Relaxed point defects in Ta3AlC2 (P63/mmc)

Each is one defect in a periodic cell, named by the atoms that it adds and removes. Nearby atoms may have rearranged, and its site needn't be the most stable one. Unless it was free, the lattice is the bulk crystal's, which may come from another functional.

One interstitial Cl atom (Al18C36ClTa54), relaxed in r2SCAN with the lattice free:
109
Lattice="4.6471 8.0489 0 4.647 -8.0489 0 0 0 -19.2567" pbc="T T T"
Ta 4.651 -2.684 -19.235
Ta 7.743 -2.684 -19.235
Ta 3.105 -0.006 -19.209
Ta 6.197 -0.007 -19.235
Ta 1.55 2.686 -19.209
Ta 4.65 2.681 -19.237
Ta 7.744 2.681 -19.237
Ta 6.197 5.361 -19.237
Ta 4.643 8.043 -19.209
C 4.646 -4.472 -17.922
C 3.1 -1.795 -17.922
C 6.197 -1.792 -17.928
C 1.55 0.891 -17.914
C 4.651 0.892 -17.922
C 7.743 0.892 -17.922
C 3.102 3.577 -17.922
C 6.197 3.574 -17.921
C 4.647 6.254 -17.922
Ta 4.648 -6.263 -16.658
Ta 3.1 -3.58 -16.665
Ta 6.197 -3.578 -16.664
Ta 1.55 -0.898 -16.658
Ta 4.65 -0.898 -16.664
Ta 7.744 -0.898 -16.664
Ta 3.1 1.786 -16.658
Ta 6.197 1.785 -16.665
Ta 4.648 4.469 -16.665
Al 4.649 -2.686 -14.448
Al 3.103 -0.005 -14.448
Al 6.197 -0.003 -14.448
Al 1.55 2.684 -14.448
Al 4.655 2.684 -14.448
Al 7.74 2.684 -14.448
Al 3.099 5.363 -14.448
Al 6.197 5.355 -14.448
Al 4.644 8.044 -14.448
Ta 4.648 -6.263 -12.237
Ta 3.1 -3.58 -12.23
Ta 6.197 -3.578 -12.231
Ta 1.55 -0.898 -12.237
Ta 4.65 -0.898 -12.231
Ta 7.744 -0.898 -12.231
Ta 3.1 1.786 -12.237
Ta 6.197 1.785 -12.23
Ta 4.648 4.469 -12.23
C 4.646 -4.472 -10.973
C 3.1 -1.795 -10.973
C 6.197 -1.792 -10.967
C 1.55 0.891 -10.981
C 4.651 0.892 -10.973
C 7.743 0.892 -10.973
C 3.102 3.577 -10.973
C 6.197 3.574 -10.974
C 4.647 6.254 -10.973
Ta 4.651 -2.684 -9.66
Ta 7.743 -2.684 -9.66
Ta 3.105 -0.006 -9.686
Ta 6.197 -0.007 -9.66
Ta 1.55 2.686 -9.686
Ta 4.65 2.681 -9.658
Ta 7.744 2.681 -9.658
Ta 6.197 5.361 -9.658
Ta 4.643 8.043 -9.686
C 4.651 -6.265 -8.374
C 3.094 -3.583 -8.356
C 1.55 -0.894 -8.374
C 3.096 1.784 -8.374
C 6.197 1.792 -8.356
C 4.654 4.466 -8.356
C 6.197 -3.571 -8.348
C 4.656 -0.902 -8.348
C 7.738 -0.902 -8.348
Ta 1.55 0.891 -7.187
Ta 4.638 -4.467 -7.1
Ta 3.101 -1.804 -7.1
Ta 4.66 0.896 -7.1
Ta 7.735 0.896 -7.1
Ta 3.109 3.582 -7.1
Ta 6.197 3.574 -7.067
Ta 4.647 6.245 -7.1
Ta 6.197 -1.792 -7.018
Al 3.124 -5.383 -4.819
Al 6.197 -4.836 -4.819
Al 4.529 -2.755 -4.819
Al 1.55 -2.658 -4.819
Al 3.56 -0.269 -4.819
Al 8.834 -0.269 -4.819
Al 6.197 0.135 -4.819
Cl 1.55 0.891 -4.819
Al 4.624 2.666 -4.819
Al 3.218 5.294 -4.819
Ta 6.197 -1.792 -2.62
Ta 6.197 3.574 -2.571
Ta 4.638 -4.467 -2.538
Ta 3.101 -1.804 -2.538
Ta 1.55 0.891 -2.452
Ta 4.66 0.896 -2.538
Ta 7.735 0.896 -2.538
Ta 3.109 3.582 -2.538
Ta 4.647 6.245 -2.538
C 4.651 -6.265 -1.264
C 3.094 -3.583 -1.283
C 6.197 -3.571 -1.29
C 1.55 -0.894 -1.264
C 4.656 -0.902 -1.29
C 7.738 -0.902 -1.29
C 3.096 1.784 -1.264
C 6.197 1.792 -1.283
C 4.654 4.466 -1.283
